Relaxed surfaces of NaCu2S2 (P-3m1)

Miller indices refer to the conventional cell with roughly a = 3.8 Å, c = 6.9 Å. A slab's termination, or an adsorbate's site, needn't be the most stable one. Unless it was free, the lattice is the bulk crystal's, which may come from another functional.

A (0001) slab (4 Cu, 2 Na and 4 S atoms), relaxed in RPBE:
10
Lattice="3.878 0 0 -1.939 3.3584 0 0 0 27.0708" pbc="T T F"
Cu 1.939 1.119 7.681
S 0 2.239 7.935
Na 0 0 10.004
S 1.939 1.119 11.972
Cu 0 2.239 12.634
Cu 1.939 1.119 14.437
S 0 2.239 15.099
Na 0 0 17.067
S 1.939 1.119 19.136
Cu 0 2.239 19.389

A (0001) slab with Cl added as an adsorbate (1 Cl, 12 Cu, 6 Na and 12 S atoms), relaxed in RPBE with the first 15 atoms held:
31
Lattice="0 6.7168 0 -5.8169 3.3584 0 0 0 27.0708" pbc="T T F"
Cu -1.939 1.119 6.431
Cu -3.878 4.478 6.431
Cu 0 4.478 6.431
S -3.878 2.239 6.685
S 0 2.239 6.685
S -1.939 5.597 6.685
Na 0 0 8.754
Na -1.939 3.358 8.754
Na -3.878 6.717 8.754
S -1.939 1.119 10.722
S -3.878 4.478 10.722
S 0 4.478 10.722
Cu -3.878 2.239 11.384
Cu 0 2.239 11.384
Cu -1.939 5.597 11.384
Cu -3.872 4.475 13.172
Cu 0 4.484 13.172
Cu -1.944 7.833 13.172
S -3.878 2.239 13.836
S 0 2.239 13.831
S -1.939 5.597 13.836
Na 0 0.051 15.831
Na -1.895 3.333 15.831
Na -3.92 6.693 15.834
S -1.917 1.132 17.828
S -3.897 4.486 17.823
S -0.003 4.457 17.823
Cu -1.94 5.596 18.106
Cu -3.88 8.955 18.106
Cu -0.005 2.236 18.705
Cl -5.702 5.664 20.873

A (0001) slab with Cl added as an adsorbate (1 Cl, 12 Cu, 6 Na and 12 S atoms), relaxed in RPBE with the first 15 atoms held:
31
Lattice="0 6.7168 0 -5.8169 3.3584 0 0 0 27.0708" pbc="T T F"
Cu -1.939 1.119 6.431
Cu -3.878 4.478 6.431
Cu 0 4.478 6.431
S -3.878 2.239 6.685
S 0 2.239 6.685
S -1.939 5.597 6.685
Na 0 0 8.754
Na -1.939 3.358 8.754
Na -3.878 6.717 8.754
S -1.939 1.119 10.722
S -3.878 4.478 10.722
S 0 4.478 10.722
Cu -3.878 2.239 11.384
Cu 0 2.239 11.384
Cu -1.939 5.597 11.384
Cu -1.942 1.121 13.173
Cu -3.875 4.479 13.173
Cu 0 4.475 13.173
S -3.881 2.241 13.842
S 0 2.235 13.842
S -1.936 5.599 13.842
Na 0 0 15.787
Na -1.939 3.358 15.811
Na -3.878 6.717 15.811
S -2.162 1.248 17.838
S 0 4.22 17.838
S -3.655 4.607 17.838
Cu 0 1.996 18.407
Cu -4.088 2.36 18.407
Cu -1.729 5.719 18.407
Cl 0 0 19.976

A (0001) slab (12 Cu, 6 Na and 12 S atoms), relaxed in RPBE with the first 15 atoms held:
30
Lattice="0 6.7168 0 -5.8169 3.3584 0 0 0 27.0708" pbc="T T F"
Cu -1.939 1.119 6.431
Cu -3.878 4.478 6.431
Cu 0 4.478 6.431
S -3.878 2.239 6.685
S 0 2.239 6.685
S -1.939 5.597 6.685
Na 0 0 8.754
Na -1.939 3.358 8.754
Na -3.878 6.717 8.754
S -1.939 1.119 10.722
S -3.878 4.478 10.722
S 0 4.478 10.722
Cu -3.878 2.239 11.384
Cu 0 2.239 11.384
Cu -1.939 5.597 11.384
Cu -1.938 1.12 13.174
Cu -3.877 4.479 13.174
Cu -5.816 7.837 13.174
S -3.877 2.24 13.839
S -5.816 5.598 13.838
S -1.938 5.598 13.839
Na 0 0 15.816
Na -1.939 3.358 15.816
Na -3.878 6.717 15.816
S -3.879 4.477 17.867
S -0.001 4.477 17.867
S -1.94 7.836 17.867
Cu -0.001 2.238 18.127
Cu -1.94 5.597 18.127
Cu -3.879 8.955 18.127
